Relaxed structures: I4/mmm Y2BiO2(103) on I41/amd WB(001)

3 cells of Y2BiO2(103) on 10 of WB(001), with [3-1-1] along [110]; the film is strained by −1.5% and −3.2% in the plane and +3.0% along its normal. The learned potential PET-MAD placed the film on the substrate, for up to three pairs of terminations. DFT then relaxed up to 6 Å on each side of the interface, with the rest of the substrate held and the rest of the film rigid, and the same atoms of each slab alone.

The interface (60 B, 12 Bi, 24 O, 60 W and 24 Y atoms), relaxed in r2SCAN+rVV10:
180
Lattice="-6.2467 6.2467 0 -9.3701 -6.2467 0 0 0 38.4" pbc="T T F"
B -10.932 -3.125 7.448
B -7.809 -3.125 7.448
B -14.056 -0.002 7.448
B -10.932 -0.002 7.448
B -7.809 -0.002 7.448
B -4.686 -0.002 7.448
B -1.562 -0.002 7.448
B -10.932 3.122 7.448
B -7.809 3.122 7.448
B -4.686 3.122 7.448
W -9.371 -4.688 7.934
W -12.494 -1.564 7.934
W -9.371 -1.564 7.934
W -6.247 -1.564 7.934
W -3.124 -1.564 7.934
W -12.494 1.559 7.934
W -9.371 1.559 7.934
W -6.247 1.559 7.934
W -3.124 1.559 7.934
W -6.247 4.682 7.934
W -10.933 -3.126 9.753
W -7.81 -3.126 9.753
W -14.056 -0.003 9.753
W -10.933 -0.003 9.753
W -7.81 -0.003 9.753
W -4.686 -0.003 9.753
W -1.563 -0.003 9.753
W -10.933 3.121 9.753
W -7.81 3.121 9.753
W -4.686 3.121 9.753
B -9.372 -4.687 10.386
B -12.496 -1.563 10.386
B -9.372 -1.563 10.386
B -6.249 -1.563 10.386
B -3.126 -1.563 10.386
B -12.496 1.56 10.386
B -9.372 1.56 10.386
B -6.249 1.56 10.386
B -3.126 1.56 10.386
B -6.249 4.683 10.386
B -7.809 -4.686 11.473
B -10.933 -1.563 11.473
B -7.809 -1.563 11.473
B -4.686 -1.563 11.473
B -10.933 1.561 11.473
B -7.809 1.56 11.473
B -4.686 1.561 11.473
B -1.563 1.561 11.473
B -7.809 4.684 11.473
B -4.686 4.684 11.473
W -9.372 -3.125 12.169
W -6.249 -3.124 12.169
W -12.495 -0.001 12.169
W -9.372 -0.001 12.169
W -6.249 -0.001 12.169
W -3.125 -0.001 12.169
W -0.002 -0.001 12.169
W -9.372 3.122 12.169
W -6.249 3.122 12.169
W -3.125 3.122 12.169
W -10.929 -4.681 13.936
W -7.811 -4.682 13.937
W -14.055 -1.558 13.924
W -10.921 -1.56 13.941
W -10.931 1.562 13.935
W -7.815 1.551 13.946
W -4.689 1.557 13.941
W -7.823 4.681 13.933
W -7.813 -1.554 13.959
W -4.684 -1.562 13.954
B -6.248 -3.127 14.641
B -12.487 -0.001 14.638
B -3.129 -0.003 14.646
B -6.252 3.125 14.627
B -3.125 3.126 14.632
B -6.246 6.245 14.625
B -9.359 -3.119 14.652
B -9.366 0.003 14.674
B -6.26 -0.003 14.667
B -9.377 3.124 14.654
B -9.366 -4.68 15.718
B -12.487 -1.556 15.707
B -9.364 -1.553 15.739
B -6.25 -1.559 15.728
B -3.141 -1.571 15.736
B -12.501 1.553 15.703
B -9.372 1.568 15.719
B -6.251 1.571 15.71
B -3.127 1.559 15.704
B -6.247 4.686 15.689
W -10.938 -3.115 16.337
W -14.049 -0.017 16.342
W -1.552 -0.006 16.337
W -4.692 3.139 16.34
W -7.798 -3.126 16.376
W -10.924 0.025 16.373
W -7.81 0.019 16.427
W -4.71 0.02 16.366
W -10.953 3.092 16.377
W -7.791 3.114 16.353
W -9.378 -4.691 18.174
W -3.137 -1.531 18.15
W -3.138 1.541 18.215
W -12.449 -1.617 18.255
W -9.38 -1.581 18.284
W -6.275 -1.549 18.315
W -6.204 1.598 18.266
W -12.521 1.492 18.355
W -9.402 1.649 18.36
W -6.268 4.705 18.354
B -14.074 -0.037 18.524
B -7.817 3.164 18.549
B -10.93 -3.169 18.606
B -7.848 -3.16 18.618
B -4.738 -3.083 18.612
B -10.907 -0.008 18.603
B -1.594 0.023 18.553
B -4.652 3.138 18.614
B -7.825 0.048 18.748
B -4.685 -0.021 18.695
O -12.711 0.996 20.451
O -6.372 4.75 20.466
O -9.406 2.198 20.552
Bi -10.904 -2.364 20.938
Bi -4.574 1.598 20.863
Bi -7.382 -0.485 21.021
Y -13.82 -0.859 21.099
Y -1.42 0.265 21.134
Y -7.669 -3.669 21.243
Y -4.399 -1.971 21.18
Y -7.485 2.987 21.164
Y -10.773 0.868 21.364
O -8.794 -5.459 21.913
O -2.427 -1.522 21.953
O -5.569 -3.529 22.085
O -1.75 0.813 23.337
O -7.957 -3.325 23.44
O -4.804 -1.282 23.373
Y -9.061 -5.111 24.113
Y -2.767 -0.984 24.131
Bi -5.871 3.903 24.112
Y -5.879 -3.044 24.205
Bi -12.267 -0.35 24.157
Bi -8.971 1.801 24.163
Y -9.084 -1.607 24.286
Y -5.941 0.44 24.272
Y -2.856 2.526 24.271
O -10.188 -3.385 24.952
O -7.035 -1.303 24.976
O -3.909 0.756 24.976
O -9.35 -1.214 26.438
O -6.227 0.868 26.438
O -3.104 2.95 26.438
Y -10.425 -2.989 27.187
Y -13.618 -1.553 27.185
Y -7.302 -0.906 27.187
Y -10.495 0.529 27.185
Y -4.179 1.176 27.187
Y -7.372 2.611 27.185
Bi -7.338 -4.338 27.273
Bi -4.215 -2.256 27.273
Bi -1.091 -0.174 27.273
O -11.578 -1.233 27.941
O -8.455 0.849 27.941
O -5.332 2.932 27.941
O -13.825 -1.234 29.422
O -10.702 0.848 29.422
O -7.579 2.93 29.422
Y -11.776 -0.925 30.093
Y -8.653 1.157 30.093
Y -5.53 3.239 30.093
Bi -8.639 -2.314 30.241
Bi -5.515 -0.232 30.241
Bi -2.392 1.851 30.241
Y -14.925 0.421 30.331
Y -11.801 2.503 30.331
Y -8.678 4.585 30.331
O -12.886 0.747 31.052
O -9.763 2.829 31.052
O -6.639 4.912 31.052

The strained slab of I4/mmm Y2BiO2(103) alone (12 Bi, 24 O and 24 Y atoms), relaxed in r2SCAN+rVV10:
60
Lattice="-6.2467 6.2467 0 -9.3701 -6.2467 0 0 0 24" pbc="T T F"
O -12.799 0.942 6.66
O -9.676 3.022 6.663
O -6.551 5.098 6.664
Y -13.883 -0.813 7.356
Y -10.762 1.27 7.36
Bi -4.509 1.929 7.439
Y -7.638 3.345 7.361
Bi -10.824 -2.272 7.455
Bi -7.683 -0.175 7.462
Y -7.673 -3.619 7.612
Y -4.547 -1.535 7.611
Y -1.422 0.536 7.615
O -8.737 -5.403 8.284
O -5.617 -3.317 8.283
O -2.492 -1.244 8.286
O -7.877 -3.299 9.769
O -4.753 -1.214 9.768
O -1.627 0.86 9.773
Y -8.97 -5.044 10.512
Y -5.848 -2.96 10.509
Y -9.032 -1.543 10.525
Y -2.724 -0.88 10.514
Bi -12.136 -0.162 10.468
Y -5.909 0.539 10.527
Bi -9.008 1.925 10.47
Y -2.783 2.619 10.524
Bi -5.89 3.999 10.466
O -10.107 -3.316 11.288
O -6.984 -1.233 11.288
O -3.862 0.849 11.287
O -9.283 -1.147 12.722
O -6.16 0.936 12.722
O -3.036 3.018 12.722
Y -10.358 -2.921 13.47
Y -13.551 -1.486 13.469
Y -7.235 -0.839 13.47
Y -10.428 0.596 13.469
Y -4.111 1.244 13.47
Y -7.304 2.679 13.469
Bi -7.27 -4.271 13.557
Bi -4.147 -2.189 13.557
Bi -1.024 -0.106 13.557
O -11.511 -1.165 14.225
O -8.388 0.917 14.225
O -5.264 2.999 14.225
O -13.758 -1.167 15.706
O -10.634 0.916 15.706
O -7.511 2.998 15.706
Y -11.709 -0.858 16.377
Y -8.585 1.224 16.377
Y -5.462 3.307 16.377
Bi -8.571 -2.246 16.525
Bi -5.448 -0.164 16.525
Bi -2.324 1.918 16.525
Y -14.857 0.488 16.614
Y -11.734 2.571 16.614
Y -8.611 4.653 16.614
O -12.819 0.814 17.335
O -9.695 2.897 17.335
O -6.572 4.979 17.335
